Relaxed surfaces of V3Te (Pm-3n)

Miller indices refer to the conventional cell with roughly a = 4.9 Å. A slab's termination, or an adsorbate's site, needn't be the most stable one. Unless it was free, the lattice is the bulk crystal's, which may come from another functional.

A (110) slab (6 Te and 18 V atoms), relaxed in r2SCAN with the first 12 atoms held:
24
Lattice="4.8824 0 0 0 6.9047 0 0 0 24.054" pbc="T T F"
Te 2.441 3.508 5.949
Te 0 6.849 5.949
V 2.441 0.845 6.956
V 0 2.607 6.956
V 1.221 5.179 7.821
V 3.662 5.179 7.821
V 0 0.909 8.548
V 2.441 2.543 8.548
Te 2.441 0 9.482
Te 0 3.452 9.482
V 2.441 4.315 10.345
V 0 6.042 10.345
V 1.221 1.726 11.184
V 3.662 1.726 11.184
V 0 4.323 12.091
V 2.441 6.034 12.091
Te 0 0.036 12.886
Te 2.441 3.416 12.886
V 2.441 0.9 14.029
V 0 2.552 14.029
V 1.221 5.179 14.538
V 3.662 5.179 14.538
V 0 0.747 15.41
V 2.441 2.705 15.41

A (110) slab (6 Te and 18 V atoms), relaxed in r2SCAN with the first 12 atoms held:
24
Lattice="4.8824 0 0 0 6.9047 0 0 0 24.054" pbc="T T F"
V 0 0.747 6.142
V 2.441 2.705 6.142
V 1.221 5.179 7.015
V 3.662 5.179 7.015
V 2.441 0.902 7.524
V 0 2.55 7.524
Te 0 0.027 8.664
Te 2.441 3.425 8.664
V 0 4.315 9.482
V 2.441 6.042 9.482
V 1.221 1.726 10.345
V 3.662 1.726 10.345
V 2.441 4.351 11.23
V 0 6.006 11.23
Te 2.441 0.025 12.055
Te 0 3.428 12.055
V 0 0.903 13.005
V 2.441 2.549 13.005
V 1.221 5.179 13.719
V 3.662 5.179 13.719
V 2.441 0.845 14.591
V 0 2.607 14.591
Te 2.441 3.512 15.598
Te 0 6.845 15.598

A (110) slab with H added as an adsorbate (1 H, 12 Te and 36 V atoms), relaxed in r2SCAN with the first 24 atoms held:
49
Lattice="4.8824 6.9047 0 -4.8824 6.9047 0 0 0 24.054" pbc="T T F"
Te -2.441 3.508 5.949
Te 2.441 3.508 5.949
Te 0 6.849 5.949
Te 0 13.754 5.949
V 0 2.607 6.956
V -2.441 7.75 6.956
V 2.441 7.75 6.956
V 0 9.512 6.956
V -3.662 5.179 7.821
V -1.221 5.179 7.821
V 1.221 5.179 7.821
V 3.662 5.179 7.821
V 0 0.909 8.548
V 0 7.814 8.548
V -2.441 9.448 8.548
V 2.441 9.448 8.548
Te 0 3.452 9.482
Te -2.441 6.905 9.482
Te 2.441 6.905 9.482
Te 0 10.357 9.482
V -2.441 4.315 10.345
V 2.441 4.315 10.345
V 0 6.042 10.345
V 0 12.946 10.345
V 1.225 1.731 11.178
V -1.225 8.636 11.178
V 1.225 8.633 11.18
V 3.658 8.633 11.18
V 0.004 4.332 12.088
V -2.441 6.037 12.082
V 2.441 6.038 12.095
V -0.004 11.237 12.088
Te 0 0.043 12.883
Te -0.001 6.948 12.883
Te -2.441 10.323 12.902
Te 2.441 10.327 12.882
V -0.01 2.56 14.012
V -2.441 7.789 13.986
V 2.441 7.806 14.001
V 0.011 9.465 14.012
V -3.645 5.196 14.532
V -1.236 5.196 14.532
V 1.218 5.206 14.55
V 3.665 5.204 14.551
V 0.053 0.79 15.412
V -0.054 7.695 15.412
V -2.444 9.525 15.443
V 2.437 9.603 15.406
H 2.441 4.53 15.805

A (110) slab with H added as an adsorbate (1 H, 12 Te and 36 V atoms), relaxed in r2SCAN with the first 24 atoms held:
49
Lattice="4.8824 6.9047 0 -4.8824 6.9047 0 0 0 24.054" pbc="T T F"
Te -2.441 3.508 5.949
Te 2.441 3.508 5.949
Te 0 6.849 5.949
Te 0 13.754 5.949
V 0 2.607 6.956
V -2.441 7.75 6.956
V 2.441 7.75 6.956
V 0 9.512 6.956
V -3.662 5.179 7.821
V -1.221 5.179 7.821
V 1.221 5.179 7.821
V 3.662 5.179 7.821
V 0 0.909 8.548
V 0 7.814 8.548
V -2.441 9.448 8.548
V 2.441 9.448 8.548
Te 0 3.452 9.482
Te -2.441 6.905 9.482
Te 2.441 6.905 9.482
Te 0 10.357 9.482
V -2.441 4.315 10.345
V 2.441 4.315 10.345
V 0 6.042 10.345
V 0 12.946 10.345
V 1.22 1.726 11.191
V -1.224 8.639 11.18
V 1.22 8.631 11.176
V 3.664 8.624 11.181
V 0.01 4.331 12.077
V -2.452 6.025 12.076
V 2.439 6.023 12.085
V 0 11.239 12.084
Te -0.017 0.042 12.917
Te -0.004 6.947 12.874
Te -2.425 10.315 12.917
Te 2.446 10.315 12.875
V 0.001 2.563 13.964
V -2.441 7.793 13.965
V 2.403 7.798 14.016
V 0.037 9.464 14.017
V -3.653 5.174 14.52
V -1.218 5.179 14.512
V 1.209 5.184 14.519
V -1.221 12.081 14.548
V 0.269 0.811 15.448
V 0.048 7.631 15.404
V -2.709 9.544 15.448
V 2.363 9.628 15.405
H 1.22 1.726 16.698

A (110) slab with N added as an adsorbate (1 N, 12 Te and 36 V atoms), relaxed in r2SCAN with the first 24 atoms held:
49
Lattice="4.8824 6.9047 0 -4.8824 6.9047 0 0 0 24.054" pbc="T T F"
Te -2.441 3.508 5.949
Te 2.441 3.508 5.949
Te 0 6.849 5.949
Te 0 13.754 5.949
V 0 2.607 6.956
V -2.441 7.75 6.956
V 2.441 7.75 6.956
V 0 9.512 6.956
V -3.662 5.179 7.821
V -1.221 5.179 7.821
V 1.221 5.179 7.821
V 3.662 5.179 7.821
V 0 0.909 8.548
V 0 7.814 8.548
V -2.441 9.448 8.548
V 2.441 9.448 8.548
Te 0 3.452 9.482
Te -2.441 6.905 9.482
Te 2.441 6.905 9.482
Te 0 10.357 9.482
V -2.441 4.315 10.345
V 2.441 4.315 10.345
V 0 6.042 10.345
V 0 12.946 10.345
V 1.207 1.713 11.185
V -1.21 8.617 11.177
V 1.218 8.617 11.183
V 3.657 8.628 11.165
V 2.423 5.986 12.046
V 0.01 4.341 12.071
V -2.454 6.053 12.088
V 0.012 11.235 12.094
Te -0.021 0.045 12.916
Te -2.428 3.433 12.868
Te -2.404 10.281 12.885
Te -0.037 6.965 12.952
V -2.503 7.811 13.95
V 2.425 7.789 13.904
V 0.017 2.568 13.995
V 0.07 9.51 14.053
V 1.226 5.112 14.47
V -1.147 12.015 14.542
V -1.208 5.115 14.562
V -3.581 5.249 14.552
V 1.986 2.814 15.411
V 2.198 9.848 15.432
V 0.724 7.387 15.535
V 4.192 7.481 15.502
N 2.442 8.06 15.977

A (110) slab with N added as an adsorbate (1 N, 12 Te and 36 V atoms), relaxed in r2SCAN with the first 24 atoms held:
49
Lattice="4.8824 6.9047 0 -4.8824 6.9047 0 0 0 24.054" pbc="T T F"
Te -2.441 3.508 5.949
Te 2.441 3.508 5.949
Te 0 6.849 5.949
Te 0 13.754 5.949
V 0 2.607 6.956
V -2.441 7.75 6.956
V 2.441 7.75 6.956
V 0 9.512 6.956
V -3.662 5.179 7.821
V -1.221 5.179 7.821
V 1.221 5.179 7.821
V 3.662 5.179 7.821
V 0 0.909 8.548
V 0 7.814 8.548
V -2.441 9.448 8.548
V 2.441 9.448 8.548
Te 0 3.452 9.482
Te -2.441 6.905 9.482
Te 2.441 6.905 9.482
Te 0 10.357 9.482
V -2.441 4.315 10.345
V 2.441 4.315 10.345
V 0 6.042 10.345
V 0 12.946 10.345
V -3.667 8.613 11.169
V -1.216 8.613 11.169
V 1.208 8.61 11.174
V 3.674 8.61 11.174
V -2.441 5.999 12.035
V 0.02 4.341 12.092
V 2.441 6.032 12.081
V -0.02 11.245 12.092
Te 2.441 10.313 12.839
Te -2.441 10.315 12.862
Te -0.025 0.054 12.973
Te 0.025 6.959 12.973
V -2.441 7.795 13.822
V 2.441 7.859 13.922
V -0.009 2.611 13.998
V 0.009 9.516 13.998
V -3.613 5.154 14.526
V -1.269 5.154 14.526
V 1.325 5.161 14.584
V 3.557 5.161 14.584
V 2.441 9.614 15.36
V -2.441 9.798 15.443
N -2.441 6.434 15.466
V -3.926 7.674 15.614
V -0.956 7.674 15.614

A (110) slab with N added as an adsorbate (1 N, 12 Te and 36 V atoms), relaxed in r2SCAN with the first 24 atoms held:
49
Lattice="4.8824 6.9047 0 -4.8824 6.9047 0 0 0 24.054" pbc="T T F"
Te -2.441 3.508 5.949
Te 2.441 3.508 5.949
Te 0 6.849 5.949
Te 0 13.754 5.949
V 0 2.607 6.956
V -2.441 7.75 6.956
V 2.441 7.75 6.956
V 0 9.512 6.956
V -3.662 5.179 7.821
V -1.221 5.179 7.821
V 1.221 5.179 7.821
V 3.662 5.179 7.821
V 0 0.909 8.548
V 0 7.814 8.548
V -2.441 9.448 8.548
V 2.441 9.448 8.548
Te 0 3.452 9.482
Te -2.441 6.905 9.482
Te 2.441 6.905 9.482
Te 0 10.357 9.482
V -2.441 4.315 10.345
V 2.441 4.315 10.345
V 0 6.042 10.345
V 0 12.946 10.345
V 1.206 1.709 11.169
V -1.218 8.636 11.167
V 1.215 8.621 11.157
V 3.669 8.607 11.17
V -0.008 4.289 12.1
V -2.476 6.046 12.07
V 2.463 6.002 12.07
V 0.006 11.285 12.077
Te -0.005 6.916 12.857
Te -2.447 10.295 12.865
Te 2.454 10.307 12.88
Te -0.008 0.119 13.044
V -2.351 7.781 13.916
V 0.006 9.489 13.937
V 0.037 2.673 14.012
V 2.336 7.796 13.969
V -1.202 12.038 14.525
V 1.117 5.142 14.552
V -3.525 5.229 14.554
V -1.335 5.236 14.551
V -0.07 7.6 15.422
V 1.988 9.666 15.413
V -2.369 10.009 15.476
N 2.418 4.893 16.026
V 2.268 6.766 16.107

A (110) slab (12 Te and 36 V atoms), relaxed in r2SCAN with the first 24 atoms held:
48
Lattice="4.8824 6.9047 0 -4.8824 6.9047 0 0 0 24.054" pbc="T T F"
Te -2.441 3.508 5.949
Te 2.441 3.508 5.949
Te 0 6.849 5.949
Te 0 13.754 5.949
V 0 2.607 6.956
V -2.441 7.75 6.956
V 2.441 7.75 6.956
V 0 9.512 6.956
V -3.662 5.179 7.821
V -1.221 5.179 7.821
V 1.221 5.179 7.821
V 3.662 5.179 7.821
V 0 0.909 8.548
V 0 7.814 8.548
V -2.441 9.448 8.548
V 2.441 9.448 8.548
Te 0 3.452 9.482
Te -2.441 6.905 9.482
Te 2.441 6.905 9.482
Te 0 10.357 9.482
V -2.441 4.315 10.345
V 2.441 4.315 10.345
V 0 6.042 10.345
V 0 12.946 10.345
V -1.22 1.726 11.182
V 1.221 1.727 11.182
V -1.221 8.631 11.182
V 1.221 8.631 11.181
V -0.001 4.325 12.088
V -2.44 6.031 12.087
V 2.443 6.033 12.088
V 0.001 11.23 12.087
Te 0.002 0.037 12.886
Te 0.001 6.942 12.886
Te -2.441 10.321 12.885
Te 2.441 10.318 12.886
V 0 2.554 14.028
V -2.439 7.805 14.027
V 2.443 7.801 14.029
V -0.002 9.458 14.028
V -3.66 5.177 14.536
V -1.221 5.178 14.536
V 1.221 5.178 14.537
V -1.219 12.083 14.536
V -0.001 0.755 15.41
V -0.002 7.66 15.41
V -2.438 9.602 15.41
V 2.446 9.603 15.409

A (310) slab (14 Te and 42 V atoms), relaxed in r2SCAN with the first 20 atoms held:
56
Lattice="4.8824 0 0 0 15.4395 0 0 0 24.9817" pbc="T T F"
V 0 3.474 10.754
V 2.441 7.334 10.754
V 1.221 10.036 11.14
V 3.662 10.036 11.14
V 0 1.158 11.526
V 2.441 12.738 11.526
Te 2.441 0 11.912
Te 0 7.72 11.912
V 2.441 2.702 12.298
V 0 14.282 12.298
V 1.221 5.404 12.684
V 3.662 5.404 12.684
V 2.441 8.106 13.07
V 0 11.966 13.07
Te 0 3.088 13.456
Te 2.441 10.808 13.456
V 0 9.65 13.842
V 2.441 13.51 13.842
V 1.221 0.772 14.228
V 3.662 0.772 14.228
Te 2.441 13.918 7.134
Te 0 6.034 7.169
V 2.441 1.312 7.823
V 0 12.821 7.929
V 1.288 3.839 8.254
V 3.595 3.839 8.254
V 2.441 6.411 8.505
Te 2.441 9.271 8.639
V 0 10.639 8.59
Te 0 1.462 8.746
V 2.441 11.978 9.127
V 0 8.044 9.248
V 1.256 14.649 9.597
V 3.626 14.649 9.597
V 2.441 1.932 9.97
V 0 5.824 9.951
Te 2.441 4.643 10.472
Te 0 12.389 10.471
V 2.441 3.409 14.72
V 0 7.361 14.675
Te 2.441 6.141 14.86
Te 0 13.887 14.9
V 0 4.964 15.524
V 2.441 8.878 15.467
V 1.266 11.642 15.749
V 3.617 11.642 15.749
V 0 2.713 16.098
V 2.441 14.233 16.328
Te 0 9.322 16.697
Te 2.441 1.523 16.811
V 2.441 4.362 16.841
V 0 0.127 16.863
V 1.326 6.858 17.076
V 3.556 6.858 17.076
V 0 13.51 17.491
V 2.441 12.309 17.697

A (311) slab (14 Te and 42 V atoms), relaxed in r2SCAN with the first 21 atoms held:
56
Lattice="6.9047 0 0 3.4524 11.4502 0 0 0 24.8647" pbc="T T F"
Te 3.452 3.123 10.592
V 6.042 2.342 10.96
V 5.179 5.205 10.96
V 6.042 8.067 10.96
Te 3.452 7.287 11.328
V 4.315 0.781 11.696
V 7.768 6.506 11.696
V 8.631 9.368 11.696
Te 0 0 12.064
V 1.726 2.082 12.432
V 2.589 4.944 12.432
V 6.042 10.67 12.432
Te 6.905 4.164 12.8
V 4.315 3.383 13.168
V 5.179 6.246 13.168
V 4.315 9.108 13.168
Te 6.905 8.327 13.536
V 6.042 1.822 13.904
V 2.589 7.547 13.904
V 8.631 10.409 13.904
Te 3.452 1.041 14.272
Te 3.695 9.452 7.393
V 8.903 7.292 7.569
V 7.895 10.172 7.563
V 2.019 0.034 8.002
V 6.282 8.718 8.069
Te 6.757 2.112 8.191
V 2.52 2.858 8.183
V 4.854 4.222 8.713
V 4.132 1.364 8.751
V 4.268 7.093 8.816
Te 6.88 6.173 8.983
V 8.699 8.367 9.412
V 2.635 5.508 9.455
V 9.495 11.176 9.473
Te 6.899 10.439 9.963
V 1.675 1.054 10.135
V 7.757 3.841 10.207
V 4.282 9.632 10.171
V 0.847 0.306 14.681
V 1.66 3.088 14.723
V 7.737 5.972 14.712
Te 3.451 5.163 14.863
V 6.139 10.142 15.312
V 6.031 4.428 15.383
V 5.177 7.249 15.479
Te 3.535 9.402 15.912
V 7.807 8.629 15.974
V 4.128 2.825 16.1
V 8.386 11.392 16.1
V 2.495 1.349 16.657
Te 6.741 2.072 16.69
V 2.695 6.818 16.695
V 1.866 4.2 16.786
V 4.315 5.396 17.27
Te 6.969 6.344 17.407

A (210) slab (10 Te and 30 V atoms), relaxed in r2SCAN with the first 16 atoms held:
40
Lattice="4.8824 0 0 0 10.9174 0 0 0 24.9315" pbc="T T F"
Te 0 2.183 10.555
V 0 6.55 11.101
V 1.221 0 11.647
V 3.662 0 11.647
V 2.441 2.729 11.647
Te 2.441 5.459 11.647
V 2.441 8.188 11.647
V 0 4.367 12.193
Te 0 8.734 12.739
V 0 2.183 13.285
Te 2.441 1.092 13.83
V 2.441 3.821 13.83
V 1.221 6.55 13.83
V 3.662 6.55 13.83
V 2.441 9.28 13.83
V 0 0 14.376
Te 2.441 3.256 7.042
V 2.441 0.403 7.356
V 2.441 6.06 7.445
V 1.389 8.747 7.394
V 3.493 8.747 7.394
V 0 2.121 7.884
Te 0 6.482 8.281
V 0 0.078 8.724
V 2.441 1.656 9.358
V 1.261 4.34 9.425
V 3.621 4.34 9.425
V 2.441 7.09 9.449
Te 2.441 9.869 9.555
V 0 8.694 9.98
Te 0 4.363 14.782
V 0 8.787 15.406
V 1.212 2.255 15.898
V 3.67 2.255 15.898
V 2.441 10.472 15.94
V 2.441 4.88 16.117
Te 2.441 7.642 16.194
V 0 6.26 16.52
Te 0 0.108 17.175
V 0 4.319 17.337

A (100) slab (6 Te and 18 V atoms), relaxed in r2SCAN with the first 8 atoms held:
24
Lattice="4.8824 0 0 0 4.8824 0 0 0 27.9866" pbc="T T F"
V 0 2.441 12.162
Te 0 0 13.383
V 2.441 1.221 13.383
V 2.441 3.662 13.383
V 0 2.441 14.604
V 1.221 0 15.824
V 3.662 0 15.824
Te 2.441 2.441 15.824
V 0 2.441 7.447
Te 0 0 8.343
V 2.441 1.307 8.55
V 2.441 3.575 8.55
V 0 2.441 9.655
V 1.194 0 10.887
V 3.688 0 10.887
Te 2.441 2.441 10.972
V 0 2.441 17.092
Te 0 0 18.187
V 2.441 1.237 18.327
V 2.441 3.646 18.327
V 0 2.441 19.582
V 1.162 0 20.5
V 3.721 0 20.5
Te 2.441 2.441 20.951
